Relaxed crystal structures

HfPdSn (F-43m), relaxed in PBEsol:
{"group": "F-43m", "cell": {"a": 6.283}, "sites": [["Hf", "4a", 0, 0, 0], ["Sn", "4b", 0.5, 0.5, 0.5], ["Pd", "4c", 0.25, 0.25, 0.25]]}

HfAgSn (F-43m), relaxed in r2SCAN:
{"group": "F-43m", "cell": {"a": 6.45}, "sites": [["Hf", "4a", 0, 0, 0], ["Sn", "4b", 0.5, 0.5, 0.5], ["Ag", "4c", 0.25, 0.25, 0.25]]}

Hf3Ag4Sn4 (P-43m), relaxed in r2SCAN:
{"group": "P-43m", "cell": {"a": 6.397}, "sites": [["Hf", "3c", 0, 0.5, 0.5], ["Sn", "1b", 0.5, 0.5, 0.5], ["Sn", "3d", 0.5, 0, 0], ["Ag", "4e", 0.2458, 0.2458, 0.2458]]}

Hf3Pd4Sn4 (P-43m), relaxed in r2SCAN:
{"group": "P-43m", "cell": {"a": 6.317}, "sites": [["Hf", "3c", 0, 0.5, 0.5], ["Sn", "1b", 0.5, 0.5, 0.5], ["Sn", "3d", 0.5, 0, 0], ["Pd", "4e", 0.2558, 0.2558, 0.2558]]}

Hf6Pd3Au4Sn7 (R3), relaxed in r2SCAN:
{"group": "R3", "cell": {"a": 11.913, "c": 11.05}, "sites": [["Hf", "9b", 0.2878, 0.8609, 0], ["Hf", "9b", 0.7142, 0.1449, -0.0032], ["Sn", "3a", 0, 0, 0.5053], ["Sn", "9b", 0.2859, 0.8546, 0.4998], ["Sn", "9b", 0.7194, 0.1534, 0.4925], ["Au", "3a", 0, 0, 0.258], ["Au", "9b", 0.716, 0.1353, 0.244], ["Pd", "9b", 0.2858, 0.8576, 0.2483]]}

Hf5Pd4Au2Sn6 (Cm), relaxed in r2SCAN:
{"group": "Cm", "cell": {"a": 7.763, "b": 13.559, "c": 7.755, "beta": 109.69}, "sites": [["Hf", "4b", 0, 0.3315, 0], ["Hf", "2a", 0.5036, 0, 0.4913], ["Hf", "4b", 0.4991, 0.3309, 0.4962], ["Sn", "2a", 0.2258, 0, 0.7693], ["Sn", "4b", 0.2587, 0.3381, 0.7507], ["Sn", "2a", 0.7512, 0, 0.2463], ["Sn", "4b", 0.746, 0.3349, 0.2427], ["Au", "2a", 0.13, 0, 0.3835], ["Au", "2a", 0.6108, 0, 0.8664], ["Pd", "4b", 0.6298, 0.3239, 0.8669], ["Pd", "4b", 0.1252, 0.333, 0.3735]]}

Hf5Rh2Au4Sn6 (Cm), relaxed in r2SCAN:
{"group": "Cm", "cell": {"a": 7.815, "b": 13.557, "c": 7.776, "beta": 109.54}, "sites": [["Hf", "4b", 0, 0.3335, 0], ["Hf", "2a", 0.5011, 0, 0.4764], ["Hf", "4b", 0.4885, 0.3291, 0.4774], ["Sn", "2a", 0.2314, 0, 0.7482], ["Sn", "4b", 0.2494, 0.3398, 0.7326], ["Sn", "2a", 0.7485, 0, 0.2392], ["Sn", "4b", 0.7465, 0.3343, 0.2419], ["Au", "2a", 0.1238, 0, 0.3689], ["Au", "2a", 0.6097, 0, 0.8591], ["Au", "4b", 0.6232, 0.3275, 0.8611], ["Rh", "4b", 0.1202, 0.3331, 0.3599]]}

Hf6Rh3Au4Sn7 (R3), relaxed in r2SCAN:
{"group": "R3", "cell": {"a": 11.888, "c": 11.033}, "sites": [["Hf", "9b", 0.2908, 0.864, 0.002], ["Hf", "9b", 0.7144, 0.1498, -0.005], ["Sn", "3a", 0, 0, 0.5034], ["Sn", "9b", 0.2851, 0.8579, 0.4975], ["Sn", "9b", 0.7199, 0.1491, 0.4951], ["Au", "3a", 0, 0, 0.2515], ["Au", "9b", 0.7138, 0.1404, 0.2469], ["Rh", "9b", 0.2854, 0.8567, 0.2477]]}

Hf6Ru3Au4Sn7 (R3), relaxed in r2SCAN:
{"group": "R3", "cell": {"a": 11.905, "c": 11.074}, "sites": [["Hf", "9b", 0.2914, 0.8652, 0.004], ["Hf", "9b", 0.7159, 0.1531, -0.0012], ["Sn", "3a", 0, 0, 0.5072], ["Sn", "9b", 0.2835, 0.8607, 0.498], ["Sn", "9b", 0.7207, 0.1454, 0.5003], ["Au", "3a", 0, 0, 0.249], ["Au", "9b", 0.7124, 0.1451, 0.2529], ["Ru", "9b", 0.2816, 0.8543, 0.2499]]}

Hf6Rh4Au3Sn7 (R3), relaxed in r2SCAN:
{"group": "R3", "cell": {"a": 11.857, "c": 10.958}, "sites": [["Hf", "9b", 0.2905, 0.8603, 0.002], ["Hf", "9b", 0.7156, 0.1531, -0.0014], ["Sn", "3a", 0, 0, 0.4956], ["Sn", "9b", 0.2853, 0.8609, 0.499], ["Sn", "9b", 0.7186, 0.1486, 0.5038], ["Rh", "3a", 0, 0, 0.2469], ["Au", "9b", 0.7109, 0.144, 0.2541], ["Rh", "9b", 0.2836, 0.8534, 0.2489]]}

Hf3Rh4Sn4 (P-43m), relaxed in r2SCAN:
{"group": "P-43m", "cell": {"a": 6.258}, "sites": [["Hf", "3c", 0, 0.5, 0.5], ["Sn", "1b", 0.5, 0.5, 0.5], ["Sn", "3d", 0.5, 0, 0], ["Rh", "4e", 0.254, 0.254, 0.254]]}

Hf5Rh4Au2Sn6 (Cm), relaxed in r2SCAN:
{"group": "Cm", "cell": {"a": 7.741, "b": 13.426, "c": 7.715, "beta": 109.39}, "sites": [["Hf", "4b", 0, 0.3291, 0], ["Hf", "2a", 0.5045, 0, 0.4833], ["Hf", "4b", 0.4919, 0.3304, 0.4894], ["Sn", "2a", 0.2372, 0, 0.754], ["Sn", "4b", 0.2494, 0.3288, 0.7419], ["Sn", "2a", 0.7458, 0, 0.245], ["Sn", "4b", 0.7499, 0.3314, 0.2417], ["Au", "2a", 0.1221, 0, 0.3591], ["Au", "2a", 0.6277, 0, 0.8673], ["Rh", "4b", 0.6217, 0.3356, 0.8664], ["Rh", "4b", 0.1225, 0.3329, 0.3691]]}

Hf2RhAuSn2 (P-4m2), relaxed in r2SCAN:
{"group": "P-4m2", "cell": {"a": 4.481, "c": 6.407}, "sites": [["Rh", "1a", 0, 0, 0], ["Au", "1c", 0.5, 0.5, 0.5], ["Hf", "2g", 0, 0.5, 0.2395], ["Sn", "2g", 0, 0.5, 0.7602]]}

Hf6Rh3Au4Sn7 (C2), relaxed in r2SCAN:
{"group": "C2", "cell": {"a": 14.239, "b": 6.337, "c": 10.101, "beta": 98.62}, "sites": [["Hf", "4c", 0.216, 0.5073, 0.149], ["Hf", "4c", 0.4271, 0, 0.2938], ["Hf", "4c", 0.6432, 0.4953, 0.4331], ["Sn", "2a", 0, 0.5038, 0], ["Sn", "4c", 0.2079, -0.0053, 0.1455], ["Sn", "4c", 0.4288, 0.5016, 0.2893], ["Sn", "4c", 0.6461, 0.0084, 0.4366], ["Au", "4c", 0.0713, 0.2573, 0.2188], ["Au", "4c", 0.8546, 0.7461, 0.0747], ["Rh", "4c", 0.2855, 0.7488, 0.3556], ["Rh", "2b", 0, 0.7482, 0.5]]}
